Relaxed crystal structures

CaSn3S4 (Pm), relaxed in r2SCAN+rVV10:
{"group": "Pm", "cell": {"a": 4.204, "b": 4.015, "c": 11.444, "beta": 95.9}, "sites": [["Ca", "1a", 0, 0, 0], ["Sn", "1a", 0.1318, 0, 0.5137], ["Sn", "1b", 0.4754, 0.5, 0.7451], ["Sn", "1b", 0.6084, 0.5, 0.2508], ["S", "1a", 0.1773, 0, 0.2559], ["S", "1a", 0.8879, 0, 0.7561], ["S", "1b", 0.4915, 0.5, 0.9762], ["S", "1b", 0.7225, 0.5, 0.4786]]}

SrPb3S4 (P4/mmm), relaxed in r2SCAN+rVV10:
{"group": "P4/mmm", "cell": {"a": 4.214, "c": 11.931}, "sites": [["Sr", "1a", 0, 0, 0], ["Pb", "1b", 0, 0, 0.5], ["Pb", "2h", 0.5, 0.5, 0.2511], ["S", "1c", 0.5, 0.5, 0], ["S", "1d", 0.5, 0.5, 0.5], ["S", "2g", 0, 0, 0.2502]]}

SrGe3S4 (Pm), relaxed in r2SCAN+rVV10:
{"group": "Pm", "cell": {"a": 4.245, "b": 3.806, "c": 10.833, "beta": 91.2}, "sites": [["Sr", "1a", 0, 0, 0], ["Ge", "1a", 0.1977, 0, 0.5142], ["Ge", "1b", 0.5401, 0.5, 0.7142], ["Ge", "1b", 0.7826, 0.5, 0.2353], ["S", "1a", 0.4308, 0, 0.2326], ["S", "1a", 0.9131, 0, 0.715], ["S", "1b", 0.4953, 0.5, 0.9283], ["S", "1b", 0.8613, 0.5, 0.4479]]}

CaGe3S4 (Pm), relaxed in r2SCAN+rVV10:
{"group": "Pm", "cell": {"a": 4.119, "b": 3.748, "c": 10.706, "beta": 92.09}, "sites": [["Ca", "1a", 0, 0, 0], ["Ge", "1a", 0.189, 0, 0.5145], ["Ge", "1b", 0.5261, 0.5, 0.7242], ["Ge", "1b", 0.7455, 0.5, 0.2344], ["S", "1a", 0.3741, 0, 0.2368], ["S", "1a", 0.9113, 0, 0.7268], ["S", "1b", 0.4907, 0.5, 0.9436], ["S", "1b", 0.8341, 0.5, 0.4522]]}
